Relaxed structures from a DFT study of interstitial F in amorphous In-Ga-Zn oxide (In:Ga:Zn = 1:4:1)

They can include metastable forms and reference structures, such as a clean host or a free molecule. Learned potentials proposed many of the starting structures, and made any amorphous part.

A periodic cell (FGa48In12O102Zn12, charge -1), relaxed in r2SCAN:
175
Lattice="12.8583 0 0 0 12.8583 0 0 0 12.8583" pbc="T T T"
O 0.688 7.461 0.025
Ga 11.78 8.219 0.129
O 2.615 10.929 0.053
Ga 6.171 10.155 0.151
In 1.716 12.839 0.245
Ga 9.684 2.443 0.259
Ga 6.515 6.72 0.371
Ga 3.415 5.155 0.554
O 10.992 6.49 0.631
O 7.505 11.439 0.595
O 6.009 1.2 0.713
O 8.159 5.842 0.721
F 9.643 9.355 0.678
Zn 11.644 12.426 0.765
O 11.179 1.584 0.869
O 6.707 8.509 0.946
O 4.129 3.45 1.001
O 1.478 2.099 1.183
Ga 5.036 12.451 1.284
Ga 9.12 11.089 1.439
Zn 7.038 4.293 1.496
O 3.416 0.415 1.735
O 8.608 2.878 1.709
O 5.129 10.595 1.676
O 2.032 8.869 1.781
O 0.476 12.18 1.792
Ga 3.112 2.289 2.008
In 12.535 2.728 1.982
O 5.918 5.957 1.983
O 11.782 8.748 2.046
O 2.983 5.771 2.308
Zn 3.599 9.721 2.34
Zn 7.063 1.526 2.394
Ga 11.293 6.014 2.364
O 10.54 11.878 2.412
O 11.062 4.194 2.562
Ga 0.596 8.192 2.669
O 0.189 6.373 2.856
O 8.721 9.849 2.944
O 8.21 0.05 3.038
In 6.815 8.795 3.002
O 6.453 3.196 3.08
Ga 4.576 6.449 3.099
Ga 9.43 3.532 3.201
Ga 10.285 8.891 3.155
O 5.635 12.847 3.178
O 10.061 7.03 3.366
Ga 0.347 12.834 3.436
O 11.911 1.294 3.546
O 4.64 8.289 3.48
Ga 9.999 0.399 3.574
O 0.983 3.665 3.557
Ga 1.613 5.393 3.565
O 3.692 2.453 3.792
In 3.749 0.067 4.027
O 3.386 10.741 4.123
Ga 7.013 11.939 4.052
Ga 5.188 3.538 4.276
O 1.799 0.586 4.369
O 9.651 2.126 4.396
O 8.592 4.623 4.374
O 0.774 8.767 4.356
O 4.677 5.283 4.521
Ga 8.72 6.402 4.486
O 6.308 10.267 4.455
O 7.21 7.442 4.557
Zn 1.581 10.436 4.735
O 12.853 11.631 4.819
Zn 1.78 2.503 4.866
O 10.694 9.305 5.016
O 2.151 6.21 5.135
Ga 4.645 9.587 5.067
Zn 11.599 2.434 5.155
O 10.011 12.341 5.249
Ga 11.236 10.993 5.41
O 7.266 12.462 5.846
O 4.546 0.53 5.941
O 11.04 4.087 5.932
Zn 9.196 3.386 6.044
O 5.467 3.185 6.159
O 9.18 7.031 6.189
In 1.153 7.81 6.156
In 3.901 6.067 6.338
O 12.112 6.966 6.334
O 4.472 8.173 6.333
O 12.739 1.652 6.439
Ga 10.656 8.043 6.454
O 2.396 2.681 6.636
O 1.637 9.9 6.607
O 4.558 10.732 6.677
Ga 8.908 12.75 6.717
Ga 4.064 2.067 6.802
In 7.253 7.54 6.804
Ga 5.671 12.197 6.764
In 0.444 12.633 6.912
Ga 11.757 5.257 7.106
O 5.886 5.995 7.072
O 11.772 11.257 7.173
O 9.29 1.567 7.341
O 8.216 4.396 7.317
Ga 6.412 4.247 7.376
O 0.599 4.842 7.624
Ga 2.884 10.769 7.592
O 2.307 12.485 7.72
O 2.151 7.245 7.879
O 9.059 11.343 7.93
O 6.572 9.196 7.974
In 0.67 2.778 8.067
O 3.62 4.891 8.087
Ga 4.788 8.683 8.127
O 10.582 8.759 8.142
O 10.649 5.92 8.423
Ga 10.675 10.562 8.459
O 6.317 12.427 8.454
O 4.413 1.94 8.6
Ga 1.954 5.472 8.715
O 7.767 6.696 8.818
Ga 10.02 2.227 8.902
O 11.554 3.21 8.889
Ga 9.012 5.218 8.919
O 3.389 9.606 8.93
O 0.515 0.866 9.126
O 5.975 4.096 9.242
In 7.455 10.734 9.2
Ga 4.047 3.598 9.421
Zn 5.953 6.018 9.466
O 4.65 7.392 9.47
Ga 5.291 0.634 9.593
O 2.027 3.58 9.585
Ga 2.037 8.252 9.588
Ga 2.129 0.044 9.712
O 8.903 3.488 9.715
In 11.484 7.421 9.732
O 0.281 8.82 9.749
O 3.932 12.319 9.788
O 11.121 10.974 10.15
O 10.611 0.973 10.197
O 1.602 11.195 10.201
O 2.065 6.45 10.287
O 8.38 9.337 10.434
Ga 8.088 7.56 10.479
Zn 11.588 3.987 10.744
O 7.912 12.131 10.697
Ga 12.43 1.096 10.756
Zn 7.35 3.21 10.761
O 12.297 5.76 10.768
O 9.295 6.181 10.762
Ga 12.837 10.598 10.811
O 6.139 1.509 10.942
In 3.704 10.767 11.143
O 3.935 3.312 11.255
O 6.548 6.961 11.337
Ga 4.578 7.774 11.312
Ga 9.547 12.786 11.261
O 2.298 1.092 11.353
O 0.06 2.72 11.444
Ga 1.948 2.994 11.423
O 10.79 8.307 11.447
O 2.825 8.706 11.369
O 5.385 9.472 11.451
Zn 9.875 9.981 11.534
Ga 0.951 6.079 11.723
O 12.731 12.546 11.881
Ga 6.958 0.14 12.164
O 8.602 1.254 12.213
O 10.238 3.936 12.225
O 5.316 11.948 12.285
O 6.632 3.816 12.431
Ga 5.232 2.655 12.46
O 1.846 4.651 12.525
Ga 9.628 5.655 12.516
O 12.802 9.871 12.514
O 10.088 11.653 12.6
O 4.428 6.515 12.676
Ga 1.675 9.223 12.843

A periodic cell (FGa48In12O102Zn12, charge -1), relaxed in HSE06:
175
Lattice="12.8583 0 0 0 12.8583 0 0 0 12.8583" pbc="T T T"
O 0.698 7.45 0.016
O 2.602 10.94 0.039
Ga 11.796 8.201 0.116
Ga 6.159 10.167 0.171
Ga 9.678 2.457 0.268
In 1.691 12.838 0.251
Ga 6.514 6.742 0.375
Ga 3.422 5.158 0.554
O 10.985 6.491 0.632
F 9.627 9.349 0.645
O 7.505 11.439 0.603
O 6.002 1.199 0.712
O 8.15 5.856 0.709
Zn 11.63 12.46 0.768
O 11.172 1.618 0.89
O 4.115 3.443 0.986
O 6.69 8.523 0.974
O 1.462 2.102 1.213
Ga 5.019 12.462 1.278
Ga 9.127 11.068 1.414
Zn 7.032 4.302 1.487
O 3.406 0.421 1.727
O 8.609 2.9 1.716
O 5.104 10.616 1.671
O 2.035 8.87 1.77
O 0.463 12.188 1.803
Ga 3.106 2.286 2.004
In 12.534 2.725 2.016
O 5.907 5.96 1.969
O 11.785 8.743 2.034
O 2.991 5.771 2.308
Zn 7.05 1.543 2.394
Ga 11.304 6.016 2.36
Zn 3.602 9.713 2.362
O 10.502 11.906 2.396
O 11.07 4.201 2.563
Ga 0.6 8.195 2.655
O 0.199 6.378 2.843
O 8.745 9.826 2.926
In 6.836 8.802 3.02
O 8.183 0.082 3.083
O 6.449 3.212 3.084
Ga 4.581 6.453 3.097
Ga 9.443 3.538 3.203
Ga 10.303 8.881 3.16
O 5.61 12.854 3.183
O 10.082 7.027 3.377
Ga 0.345 12.839 3.444
O 4.655 8.29 3.485
Ga 9.977 0.402 3.58
O 11.909 1.291 3.561
O 0.98 3.68 3.572
Ga 1.617 5.398 3.56
O 3.693 2.469 3.783
In 3.741 0.06 4.029
O 3.381 10.738 4.138
Ga 6.985 11.966 4.068
O 1.81 0.601 4.338
Ga 5.182 3.549 4.274
O 0.788 8.75 4.345
O 9.658 2.134 4.395
O 8.611 4.637 4.369
O 6.305 10.278 4.442
O 4.68 5.295 4.521
Ga 8.733 6.412 4.49
O 7.23 7.454 4.561
Zn 1.569 10.426 4.75
O 0.004 11.642 4.833
Zn 1.806 2.509 4.859
O 10.717 9.313 5.014
O 2.16 6.206 5.132
Ga 4.65 9.59 5.068
Zn 11.588 2.413 5.184
O 10.006 12.338 5.252
Ga 11.245 11.005 5.41
O 4.54 0.523 5.943
O 11.041 4.079 5.95
O 7.253 12.455 5.867
Zn 9.191 3.409 6.038
In 1.156 7.791 6.142
O 5.461 3.193 6.155
O 9.182 7.055 6.188
In 3.908 6.08 6.333
O 12.118 6.963 6.338
O 4.475 8.178 6.332
Ga 10.671 8.047 6.447
O 12.735 1.644 6.466
O 2.395 2.658 6.643
O 1.635 9.86 6.607
O 4.551 10.727 6.679
Ga 8.904 12.747 6.719
Ga 4.069 2.067 6.798
In 7.263 7.537 6.813
Ga 5.656 12.193 6.778
In 0.419 12.643 6.97
Ga 11.759 5.256 7.109
O 5.89 6.008 7.064
O 11.765 11.262 7.174
O 8.201 4.395 7.32
O 9.293 1.553 7.354
Ga 6.4 4.259 7.374
O 0.594 4.833 7.636
Ga 2.87 10.745 7.583
O 2.281 12.448 7.733
O 2.16 7.231 7.861
O 9.059 11.339 7.931
O 6.58 9.19 7.971
In 0.667 2.778 8.076
O 3.629 4.884 8.067
Ga 4.795 8.685 8.122
O 10.605 8.756 8.133
O 10.649 5.915 8.424
Ga 10.672 10.553 8.452
O 6.289 12.394 8.473
O 4.44 1.936 8.589
Ga 1.968 5.464 8.696
O 7.767 6.688 8.822
Ga 10.022 2.222 8.908
O 11.555 3.199 8.897
Ga 9.01 5.214 8.916
O 3.389 9.595 8.921
O 0.515 0.865 9.132
O 5.967 4.108 9.236
In 7.466 10.737 9.198
Ga 4.05 3.587 9.408
Zn 5.955 6.029 9.476
O 4.656 7.406 9.475
Ga 5.28 0.625 9.603
O 2.043 3.573 9.569
Ga 2.059 8.234 9.573
Ga 2.112 0.028 9.735
O 8.897 3.486 9.704
In 11.487 7.406 9.728
O 0.296 8.787 9.728
O 3.914 12.326 9.815
O 11.149 10.951 10.132
O 10.609 0.972 10.207
O 1.591 11.181 10.208
O 2.071 6.442 10.266
O 8.39 9.334 10.409
Ga 8.089 7.562 10.474
Zn 7.334 3.203 10.744
O 7.917 12.129 10.701
Ga 12.431 1.099 10.767
Zn 11.591 3.993 10.751
O 12.308 5.766 10.765
O 9.293 6.19 10.764
Ga 12.847 10.508 10.766
O 6.143 1.498 10.939
O 3.941 3.281 11.237
In 3.703 10.77 11.155
O 6.553 6.984 11.343
Ga 4.577 7.784 11.316
Ga 9.54 12.798 11.275
O 2.279 1.088 11.362
O 0.072 2.73 11.424
Ga 1.956 2.991 11.407
O 10.818 8.307 11.431
O 2.823 8.707 11.361
O 5.369 9.48 11.479
Zn 9.891 9.979 11.511
Ga 0.967 6.077 11.708
O 12.726 12.581 11.912
Ga 6.958 0.137 12.169
O 8.603 1.251 12.234
O 10.22 3.942 12.219
O 5.321 11.952 12.288
O 6.628 3.806 12.424
Ga 5.23 2.652 12.457
O 1.871 4.654 12.501
Ga 9.621 5.66 12.514
O 12.814 9.85 12.489
O 10.089 11.648 12.587
O 4.43 6.515 12.665
Ga 1.683 9.228 12.838
